Relaxed structures from a DFT study of interstitial H near the interface of pseudomorphic Al0.25Ga0.75N on GaN(0001)

They can include metastable forms and reference structures, such as a clean host or a free molecule. Learned potentials proposed many of the starting structures, and made any amorphous part.

A periodic cell (Al40Ga280HN320, net moment 1 μB), relaxed in HSE06:
641
Lattice="12.7344 11.0283 0 -12.7344 11.0283 0 0 0 25.7721" pbc="T T T"
N -0.001 1.84 0.711
N -4.779 4.594 0.711
N -1.592 4.595 0.711
N 1.589 4.595 0.711
N 4.777 4.595 0.711
N -6.368 7.352 0.667
N -3.185 7.355 0.711
N -0.001 7.353 0.667
N 3.183 7.355 0.711
N 6.366 7.353 0.667
N -11.142 10.108 0.711
N -7.962 10.108 0.711
N -4.775 10.108 0.712
N -1.595 10.108 0.712
N 1.593 10.108 0.712
N 4.772 10.108 0.712
N 7.96 10.108 0.712
N 11.139 10.108 0.711
N -9.552 12.866 0.666
N -6.368 12.869 0.711
N -3.185 12.866 0.668
N -0.001 12.868 0.712
N 3.182 12.866 0.668
N 6.366 12.869 0.712
N 9.549 12.866 0.667
N -4.778 15.623 0.711
N -1.591 15.622 0.712
N 1.589 15.622 0.712
N 4.776 15.622 0.712
N -3.185 18.383 0.712
N -0.001 18.38 0.667
N 3.182 18.382 0.711
Ga -3.185 3.671 1.334
Ga -0.002 3.676 1.346
Ga 3.183 3.671 1.333
Ga -4.782 6.436 1.335
Ga -1.588 6.437 1.334
Ga 1.586 6.437 1.334
Ga 4.779 6.437 1.334
Ga -9.552 9.19 1.347
Ga -6.368 9.185 1.335
Ga -3.185 9.191 1.348
Ga -0.001 9.185 1.335
Ga 3.182 9.191 1.348
Ga 6.366 9.185 1.335
Ga 9.55 9.19 1.348
Ga -11.139 11.95 1.333
Ga -7.965 11.95 1.334
Ga 11.136 11.95 1.334
Ga -4.772 11.95 1.335
Ga -1.598 11.95 1.335
Ga 1.595 11.95 1.335
Ga 4.769 11.95 1.335
Ga 7.963 11.95 1.335
Ga -6.368 14.704 1.347
Ga -3.185 14.699 1.335
Ga -0.001 14.704 1.348
Ga 3.182 14.699 1.335
Ga 6.366 14.704 1.348
Ga -4.781 17.464 1.335
Ga -1.588 17.464 1.335
Ga 1.586 17.464 1.335
Ga 4.779 17.464 1.335
Ga -0.002 20.213 1.334
N -3.186 3.674 3.291
N -0.002 3.677 3.298
N 3.183 3.675 3.29
N -4.779 6.434 3.292
N -1.591 6.436 3.291
N 1.589 6.436 3.291
N 4.776 6.436 3.291
N -9.551 9.19 3.299
N -6.369 9.188 3.293
N -3.185 9.191 3.301
N -0.001 9.188 3.293
N 3.183 9.19 3.301
N 6.366 9.189 3.293
N 9.55 9.191 3.301
N -11.142 11.948 3.29
N -7.961 11.948 3.291
N -4.775 11.949 3.293
N -1.595 11.948 3.293
N 1.592 11.948 3.293
N 4.772 11.948 3.293
N 7.96 11.949 3.293
N 11.139 11.948 3.291
N -6.367 14.704 3.299
N -3.185 14.702 3.293
N -0.001 14.704 3.301
N 3.182 14.702 3.293
N 6.366 14.704 3.301
N -4.778 17.463 3.292
N -1.591 17.462 3.292
N 1.589 17.462 3.292
N 4.776 17.462 3.292
N -0.002 20.216 3.291
Ga -0.002 1.837 3.925
Ga -4.776 4.596 3.929
Ga -1.596 4.597 3.925
Ga 1.592 4.597 3.925
Ga 4.775 4.597 3.925
Ga -6.369 7.352 3.933
Ga -3.185 7.352 3.929
Ga -0.001 7.352 3.933
Ga 3.183 7.351 3.929
Ga 6.366 7.353 3.932
Ga -11.145 10.108 3.925
Ga -7.959 10.11 3.929
Ga -4.778 10.11 3.93
Ga -1.592 10.11 3.93
Ga 1.59 10.11 3.93
Ga 4.775 10.11 3.93
Ga 7.957 10.11 3.93
Ga 11.143 10.11 3.929
Ga -9.551 12.866 3.928
Ga -6.369 12.866 3.929
Ga -3.185 12.866 3.933
Ga -0.001 12.865 3.93
Ga 3.182 12.866 3.933
Ga 6.366 12.865 3.93
Ga 9.55 12.867 3.932
Ga -4.775 15.624 3.929
Ga -1.594 15.624 3.929
Ga 1.592 15.624 3.929
Ga 4.773 15.624 3.929
Ga -3.185 18.38 3.929
Ga -0.001 18.38 3.932
Ga 3.183 18.379 3.929
N -0.002 1.838 5.88
N -4.777 4.596 5.886
N -1.598 4.598 5.88
N 1.591 4.596 5.88
N 4.779 4.598 5.88
N -6.369 7.353 5.888
N -3.186 7.353 5.886
N -0.001 7.352 5.888
N 3.182 7.351 5.886
N 6.367 7.353 5.888
N -11.144 10.104 5.88
N -7.96 10.11 5.886
N -4.778 10.11 5.886
N -1.593 10.109 5.886
N 1.59 10.109 5.886
N 4.775 10.109 5.886
N 7.958 10.11 5.886
N 11.142 10.11 5.886
N -9.551 12.866 5.882
N -6.369 12.866 5.886
N -3.185 12.866 5.888
N -0.001 12.866 5.886
N 3.182 12.866 5.888
N 6.366 12.866 5.886
N 9.55 12.867 5.888
N -4.775 15.624 5.886
N -1.593 15.623 5.886
N 1.591 15.623 5.886
N 4.774 15.623 5.886
N -3.184 18.381 5.886
N -0.001 18.379 5.887
N 3.183 18.379 5.886
Ga -3.186 3.677 6.521
Ga -0.005 3.679 6.509
Ga 3.186 3.679 6.51
Ga -4.777 6.433 6.522
Ga -1.595 6.434 6.521
Ga 1.591 6.432 6.522
Ga 4.775 6.434 6.521
Ga -9.552 9.189 6.521
Ga -6.369 9.191 6.523
Ga -3.186 9.191 6.523
Ga -0.001 9.191 6.523
Ga 3.182 9.19 6.523
Ga 6.367 9.191 6.523
Ga 9.55 9.191 6.523
Ga -11.144 11.943 6.51
Ga -7.961 11.948 6.522
Ga -4.778 11.948 6.523
Ga -1.593 11.947 6.523
Ga 1.59 11.947 6.523
Ga 4.775 11.947 6.523
Ga 7.958 11.948 6.523
Ga 11.143 11.948 6.522
Ga -6.367 14.705 6.521
Ga -3.184 14.705 6.522
Ga -0.001 14.704 6.522
Ga 3.182 14.704 6.523
Ga 6.366 14.704 6.522
Ga -4.776 17.462 6.522
Ga -1.593 17.461 6.522
Ga 1.591 17.461 6.522
Ga 4.774 17.461 6.523
Ga -0.001 20.218 6.521
N -3.189 3.677 8.478
N -0.02 3.688 8.46
N 3.202 3.688 8.458
N -4.777 6.434 8.478
N -1.596 6.437 8.478
N 1.591 6.431 8.479
N 4.777 6.437 8.478
N -9.55 9.186 8.48
N -6.369 9.191 8.479
N -3.186 9.192 8.481
N -0.001 9.19 8.479
N 3.182 9.19 8.481
N 6.367 9.192 8.479
N 9.55 9.191 8.481
N -11.144 11.926 8.458
N -7.962 11.948 8.479
N -4.778 11.948 8.479
N -1.593 11.947 8.478
N 1.59 11.947 8.479
N 4.775 11.947 8.478
N 7.958 11.948 8.479
N 11.144 11.948 8.479
N -6.364 14.705 8.48
N -3.183 14.704 8.478
N -0.001 14.704 8.48
N 3.182 14.704 8.478
N 6.365 14.704 8.48
N -4.776 17.462 8.478
N -1.594 17.46 8.478
N 1.591 17.46 8.478
N 4.775 17.46 8.478
N -0.003 20.215 8.478
Ga 0.006 1.841 9.109
Ga -4.778 4.596 9.115
Ga -1.601 4.6 9.112
Ga 1.592 4.588 9.109
Ga 4.78 4.6 9.112
Ga -6.369 7.352 9.113
Ga -3.186 7.353 9.115
Ga -0.001 7.351 9.113
Ga 3.183 7.35 9.115
Ga 6.368 7.355 9.113
Ga -11.145 10.102 9.112
Ga -7.96 10.111 9.115
Ga -4.779 10.111 9.116
Ga -1.592 10.11 9.115
Ga 1.589 10.11 9.116
Ga 4.776 10.11 9.115
Ga 7.958 10.111 9.116
Ga 11.143 10.111 9.115
Ga -9.558 12.87 9.107
Ga -6.369 12.866 9.115
Ga -3.185 12.866 9.113
Ga -0.001 12.865 9.115
Ga 3.182 12.866 9.113
Ga 6.366 12.865 9.115
Ga 9.551 12.867 9.113
Ga -4.773 15.625 9.115
Ga -1.593 15.623 9.116
Ga 1.592 15.624 9.115
Ga 4.773 15.623 9.116
Ga -3.184 18.379 9.115
Ga -0.002 18.378 9.113
Ga 3.183 18.377 9.115
H 1.592 2.757 10.021
N -0.018 1.826 11.091
N -4.775 4.596 11.073
N -1.597 4.598 11.072
N 1.593 4.616 11.091
N 4.773 4.598 11.072
N -6.368 7.35 11.067
N -3.185 7.35 11.073
N -0.003 7.357 11.068
N 3.184 7.354 11.073
N 6.366 7.353 11.068
N -11.146 10.109 11.072
N -7.955 10.107 11.074
N -4.779 10.111 11.073
N -1.592 10.112 11.073
N 1.588 10.112 11.073
N 4.778 10.113 11.073
N 7.955 10.111 11.073
N 11.141 10.107 11.073
N -9.535 12.857 11.085
N -6.363 12.863 11.073
N -3.183 12.867 11.067
N -0.001 12.864 11.073
N 3.182 12.867 11.067
N 6.364 12.864 11.072
N 9.545 12.866 11.068
N -4.774 15.624 11.073
N -1.595 15.625 11.073
N 1.593 15.625 11.073
N 4.772 15.625 11.073
N -3.185 18.376 11.072
N -0.001 18.38 11.068
N 3.183 18.377 11.073
Ga -3.186 3.674 11.711
Ga -0.007 3.679 11.708
Ga 3.188 3.677 11.719
Ga -4.778 6.434 11.711
Ga -1.591 6.436 11.711
Ga 4.777 6.436 11.711
Ga 1.589 6.452 11.719
Ga -9.551 9.19 11.7
Ga -6.366 9.185 11.711
Ga -3.184 9.191 11.7
Ga -0.003 9.192 11.711
Ga 3.184 9.194 11.7
Ga 6.366 9.188 11.711
Ga 9.548 9.187 11.7
Ga -11.142 11.942 11.719
Ga -7.946 11.94 11.719
Ga -4.771 11.948 11.712
Ga -1.594 11.949 11.711
Ga 1.593 11.949 11.711
Ga 4.772 11.95 11.711
Ga 7.956 11.948 11.711
Ga 11.124 11.94 11.719
Ga -6.367 14.704 11.7
Ga -3.184 14.702 11.711
Ga -0.001 14.705 11.7
Ga 3.182 14.702 11.711
Ga 6.366 14.705 11.7
Ga -4.779 17.462 11.711
Ga -1.591 17.462 11.711
Ga 1.589 17.463 11.711
Ga 4.776 17.462 11.711
Ga -0.002 20.216 11.711
N -9.552 9.19 13.649
N -3.185 9.19 13.649
N 3.183 9.192 13.649
N 9.549 9.189 13.649
N -6.368 14.704 13.649
N -0.001 14.705 13.648
N 6.366 14.705 13.648
N -3.185 3.641 13.673
N 3.183 3.642 13.677
N -0.002 3.677 13.653
N -4.806 6.45 13.672
N -1.562 6.451 13.673
N 1.561 6.455 13.678
N 4.804 6.451 13.673
N -6.368 9.155 13.673
N -0.002 9.157 13.673
N 6.366 9.156 13.672
N -11.114 11.964 13.677
N -7.986 11.962 13.678
N -4.745 11.965 13.673
N -1.623 11.965 13.672
N 1.621 11.965 13.672
N 4.744 11.965 13.672
N 7.987 11.965 13.673
N 11.107 11.962 13.678
N -3.185 14.67 13.672
N 3.182 14.67 13.672
N -4.807 17.478 13.672
N -1.563 17.479 13.672
N 1.561 17.479 13.672
N 4.805 17.479 13.672
N -0.002 20.184 13.672
Ga -0.003 1.839 14.29
Ga -4.778 4.594 14.289
Ga -1.593 4.595 14.291
Ga 1.589 4.596 14.29
Ga 4.777 4.595 14.291
Al -6.368 7.351 14.275
Ga -3.185 7.354 14.289
Al -0.002 7.355 14.278
Ga 3.184 7.357 14.292
Al 6.366 7.352 14.275
Ga -11.142 10.107 14.291
Ga -7.961 10.106 14.292
Ga -4.775 10.108 14.289
Ga -1.595 10.109 14.289
Ga 1.592 10.109 14.289
Ga 4.773 10.109 14.289
Ga 7.959 10.108 14.289
Ga 11.139 10.106 14.292
Al -9.55 12.865 14.276
Ga -6.366 12.868 14.292
Al -3.184 12.867 14.275
Ga -0.001 12.869 14.289
Al 3.182 12.867 14.275
Ga 6.365 12.869 14.289
Al 9.547 12.866 14.278
Ga -4.778 15.622 14.289
Ga -1.591 15.623 14.289
Ga 1.589 15.623 14.289
Ga 4.776 15.623 14.289
Ga -3.185 18.382 14.289
Al -0.001 18.38 14.275
Ga 3.183 18.382 14.289
N -0.002 1.873 16.247
N -4.807 4.578 16.246
N -1.563 4.578 16.247
N 1.56 4.578 16.247
N 4.805 4.578 16.247
N -6.368 7.352 16.17
N -3.185 7.387 16.246
N -0.002 7.353 16.172
N 3.183 7.388 16.248
N 6.366 7.352 16.17
N -11.114 10.091 16.247
N -7.99 10.091 16.248
N -4.746 10.092 16.246
N -1.623 10.092 16.246
N 1.621 10.092 16.246
N 4.744 10.092 16.246
N 7.988 10.092 16.246
N 11.111 10.091 16.248
N -9.551 12.866 16.171
N -6.368 12.902 16.247
N -3.185 12.867 16.171
N -0.001 12.902 16.246
N 3.182 12.867 16.17
N 6.366 12.902 16.246
N 9.549 12.867 16.172
N -4.807 15.606 16.246
N -1.563 15.606 16.245
N 1.56 15.606 16.245
N 4.804 15.606 16.245
N -3.185 18.415 16.246
N -0.001 18.38 16.17
N 3.182 18.415 16.246
Al -0.001 3.676 16.845
Ga 3.182 3.668 16.849
Ga -4.784 6.437 16.849
Ga 1.583 6.438 16.85
Al -9.552 9.19 16.846
Ga -6.368 9.182 16.85
Al -3.185 9.191 16.845
Ga -0.001 9.183 16.85
Al 3.183 9.191 16.846
Ga 6.366 9.182 16.849
Al 9.549 9.19 16.846
Ga -11.137 11.952 16.849
Ga -7.967 11.951 16.85
Ga -4.769 11.951 16.85
Ga -1.6 11.952 16.849
Ga 1.598 11.952 16.849
Ga 4.767 11.952 16.849
Ga 7.964 11.951 16.85
Ga 11.134 11.951 16.849
Al -6.368 14.705 16.846
Ga -3.185 14.696 16.849
Al -0.001 14.705 16.845
Ga 3.182 14.696 16.849
Al 6.366 14.705 16.845
Ga -4.784 17.466 16.849
Ga -1.586 17.466 16.849
Ga 1.583 17.466 16.849
Ga 4.781 17.466 16.849
Ga -3.185 3.668 16.85
Ga -1.586 6.438 16.85
Ga 4.782 6.438 16.85
Ga -0.001 20.21 16.85
N -0.001 3.676 18.738
N -9.552 9.19 18.738
N -3.185 9.19 18.738
N 3.182 9.191 18.738
N 9.549 9.19 18.738
N -6.368 14.705 18.738
N -0.001 14.705 18.737
N 6.366 14.705 18.738
N -3.185 3.639 18.807
N 3.182 3.639 18.806
N -4.809 6.452 18.806
N -1.561 6.452 18.807
N 1.558 6.452 18.807
N 4.807 6.452 18.807
N -6.368 9.153 18.807
N -0.001 9.153 18.807
N 6.366 9.153 18.806
N -11.111 11.966 18.806
N -7.992 11.966 18.807
N -4.744 11.966 18.807
N -1.625 11.966 18.806
N 1.623 11.966 18.806
N 4.742 11.966 18.806
N 7.99 11.966 18.807
N 11.109 11.966 18.807
N -3.185 14.667 18.806
N 3.182 14.667 18.806
N -4.809 17.48 18.806
N -1.561 17.48 18.806
N 1.558 17.48 18.806
N 4.807 17.48 18.806
N -0.001 20.181 18.807
Ga -0.001 1.846 19.41
Ga -4.784 4.591 19.411
Ga -1.586 4.591 19.411
Ga 1.584 4.591 19.41
Ga 4.781 4.591 19.411
Al -6.368 7.352 19.409
Ga -3.185 7.36 19.411
Al -0.001 7.353 19.41
Ga 3.182 7.36 19.411
Al 6.366 7.352 19.41
Ga -11.137 10.106 19.41
Ga -7.967 10.105 19.411
Ga -4.77 10.106 19.411
Ga -1.6 10.106 19.41
Ga 1.597 10.106 19.411
Ga 4.767 10.106 19.41
Ga 7.964 10.105 19.411
Ga 11.135 10.105 19.41
Al -9.552 12.866 19.409
Ga -6.368 12.874 19.411
Al -3.185 12.867 19.409
Ga -0.001 12.874 19.41
Al 3.182 12.867 19.409
Ga 6.366 12.874 19.41
Al 9.549 12.866 19.41
Ga -4.783 15.62 19.41
Ga -1.586 15.62 19.41
Ga 1.584 15.62 19.41
Ga 4.781 15.62 19.41
Ga -3.185 18.388 19.41
Al -0.001 18.38 19.409
Ga 3.182 18.388 19.41
N -6.368 7.352 21.299
N -0.001 7.352 21.299
N 6.366 7.352 21.299
N -9.552 12.866 21.299
N -3.185 12.866 21.299
N 3.182 12.866 21.299
N 9.549 12.866 21.299
N -0.001 18.38 21.299
N -0.001 1.875 21.368
N -4.809 4.577 21.369
N -1.561 4.577 21.369
N 1.558 4.577 21.368
N 4.806 4.577 21.369
N -3.185 7.39 21.369
N 3.182 7.39 21.369
N -11.111 10.091 21.368
N -7.992 10.091 21.369
N -4.744 10.091 21.369
N -1.625 10.091 21.369
N 1.623 10.091 21.369
N 4.742 10.091 21.369
N 7.99 10.091 21.369
N 11.109 10.091 21.369
N -6.368 12.904 21.369
N -0.001 12.904 21.369
N 6.366 12.904 21.369
N -4.809 15.605 21.369
N -1.561 15.605 21.368
N 1.558 15.605 21.368
N 4.806 15.605 21.368
N -3.185 18.418 21.369
N 3.182 18.418 21.369
Ga -3.185 3.668 21.972
Al -0.001 3.676 21.973
Ga 3.182 3.667 21.971
Ga -4.784 6.438 21.972
Ga -1.586 6.438 21.972
Ga 1.583 6.438 21.972
Ga 4.782 6.438 21.972
Al -9.552 9.19 21.973
Ga -6.368 9.182 21.972
Al -3.185 9.191 21.973
Ga -0.001 9.182 21.972
Al 3.182 9.191 21.973
Ga 6.366 9.182 21.972
Al 9.55 9.19 21.973
Ga -11.136 11.952 21.971
Ga -7.968 11.952 21.971
Ga -4.769 11.952 21.972
Ga -1.6 11.952 21.972
Ga 1.598 11.952 21.972
Ga 4.767 11.952 21.972
Ga 7.965 11.952 21.972
Ga 11.134 11.952 21.971
Al -6.368 14.705 21.973
Ga -3.185 14.696 21.972
Al -0.001 14.704 21.973
Ga 3.182 14.696 21.972
Al 6.366 14.705 21.973
Ga -4.784 17.466 21.972
Ga -1.585 17.466 21.972
Ga 1.583 17.466 21.972
Ga 4.782 17.466 21.972
Ga -0.001 20.21 21.971
N -3.185 3.637 23.928
N 3.182 3.637 23.928
N -0.001 3.676 23.866
N -4.811 6.453 23.928
N -1.559 6.453 23.928
N 1.556 6.453 23.928
N 4.809 6.453 23.928
N -9.552 9.19 23.866
N -6.368 9.151 23.928
N -3.185 9.191 23.866
N -0.001 9.151 23.929
N 3.182 9.191 23.866
N 6.366 9.151 23.929
N 9.549 9.19 23.866
N -11.11 11.967 23.928
N -7.994 11.967 23.928
N -4.742 11.967 23.928
N -1.627 11.967 23.929
N 1.625 11.967 23.929
N 4.74 11.967 23.929
N 7.992 11.967 23.928
N 11.107 11.967 23.928
N -6.368 14.705 23.866
N -3.185 14.665 23.929
N -0.001 14.704 23.866
N 3.182 14.665 23.929
N 6.366 14.704 23.866
N -4.811 17.481 23.928
N -1.559 17.481 23.928
N 1.556 17.481 23.928
N 4.809 17.481 23.928
N -0.001 20.179 23.928
Ga -0.001 1.843 24.53
Ga -4.781 4.593 24.53
Ga -1.589 4.593 24.53
Ga 1.586 4.593 24.53
Ga 4.779 4.593 24.53
Al -6.368 7.352 24.54
Ga -3.185 7.357 24.53
Al -0.001 7.353 24.539
Ga 3.182 7.358 24.53
Al 6.366 7.353 24.54
Ga -11.139 10.107 24.53
Ga -7.964 10.107 24.53
Ga -4.772 10.107 24.531
Ga -1.597 10.107 24.531
Ga 1.595 10.107 24.531
Ga 4.77 10.107 24.531
Ga 7.962 10.107 24.531
Ga 11.137 10.107 24.53
Al -9.552 12.866 24.539
Ga -6.368 12.871 24.53
Al -3.185 12.866 24.54
Ga -0.001 12.871 24.531
Al 3.182 12.866 24.54
Ga 6.366 12.871 24.531
Al 9.549 12.866 24.539
Ga -4.781 15.621 24.53
Ga -1.589 15.621 24.531
Ga 1.586 15.621 24.531
Ga 4.778 15.621 24.531
Ga -3.185 18.386 24.53
Al -0.001 18.38 24.539
Ga 3.182 18.385 24.53
